Relaxed structures from a DFT study of atomic N adsorbed on bare monoclinic HfO2(001)

They can include metastable forms and reference structures, such as a clean host or a free molecule. Learned potentials proposed many of the starting structures, and made any amorphous part.

A slab (Hf32NO64, net moment 1 μB), relaxed in r2SCAN+rVV10 with the first 24 atoms held:
97
Lattice="10.179 0 0 0 10.3684 0 0 0 27" pbc="T T F"
O 4.043 3.686 5
O 9.132 3.686 5
O 4.043 8.87 5
O 9.132 8.87 5
O 1.29 1.035 5.263
O 6.38 1.035 5.263
O 1.29 6.219 5.263
O 6.38 6.219 5.263
Hf 2.806 4.949 5.895
Hf 7.896 4.949 5.895
Hf 2.806 10.133 5.895
Hf 7.896 10.133 5.895
Hf 0.106 2.399 6.099
Hf 5.196 2.399 6.099
Hf 0.106 7.583 6.099
Hf 5.196 7.583 6.099
O 1.55 3.67 6.667
O 6.64 3.67 6.667
O 1.55 8.854 6.667
O 6.64 8.854 6.667
O 3.633 1.3 6.998
O 8.723 1.3 6.998
O 3.633 6.484 6.998
O 8.723 6.484 6.998
O 3.924 3.968 7.598
O 9.013 3.966 7.597
O 3.922 9.146 7.588
O 9.008 9.15 7.596
O 0.88 1.589 7.977
O 5.974 1.579 7.978
O 0.883 6.773 7.974
O 5.98 6.761 7.963
Hf 2.463 2.81 8.474
Hf 7.546 2.814 8.471
Hf 2.456 8.005 8.478
Hf 7.559 7.979 8.471
Hf 4.747 0.226 8.814
Hf 9.829 0.243 8.818
Hf 4.75 5.431 8.811
Hf 9.845 5.421 8.816
O 1.214 4.148 9.317
O 6.301 4.163 9.309
O 1.203 9.348 9.317
O 6.274 9.286 9.342
O 3.193 1.298 9.715
O 8.266 1.313 9.72
O 3.219 6.506 9.708
O 8.317 6.5 9.706
O 3.575 3.836 10.216
O 8.653 3.857 10.209
O 8.668 9.045 10.204
O 3.579 9.052 10.186
O 0.457 1.048 10.629
O 5.543 1.009 10.634
O 0.523 6.235 10.625
O 5.621 6.26 10.622
Hf 2.05 4.937 11.123
Hf 7.114 4.932 11.116
Hf 7.104 10.107 11.119
Hf 2.062 10.193 11.113
Hf 4.288 2.34 11.502
Hf 9.362 2.356 11.471
Hf 4.338 7.588 11.456
Hf 9.498 7.605 11.461
O 5.858 3.607 11.975
O 0.692 3.707 12.021
O 0.829 8.887 12.014
O 5.771 8.985 12.162
O 7.911 1.167 12.322
O 2.693 1.353 12.318
O 2.965 6.359 12.285
O 8.037 6.389 12.301
O 3.23 8.992 12.846
O 8.208 3.837 12.928
O 3.119 3.901 12.92
O 8.283 8.982 12.882
O 5.214 1.446 13.27
O 0.038 1.538 13.277
O 5.319 6.678 13.264
O 0.254 6.77 13.279
Hf 1.588 2.734 13.751
Hf 7.001 7.62 13.834
Hf 6.572 2.826 13.864
Hf 9.325 5.257 13.928
Hf 1.579 8.176 13.915
Hf 8.949 0.247 14.043
Hf 3.938 5.475 14.012
Hf 4.646 10.019 13.96
O 0.548 4.103 14.734
O 5.38 4.168 14.693
O 0.246 9.395 14.737
O 7.72 1.531 14.926
O 8.05 6.347 14.943
O 2.767 6.818 14.888
O 6.074 9.029 14.876
O 2.47 1.52 15.146
N 3.259 0.495 15.15
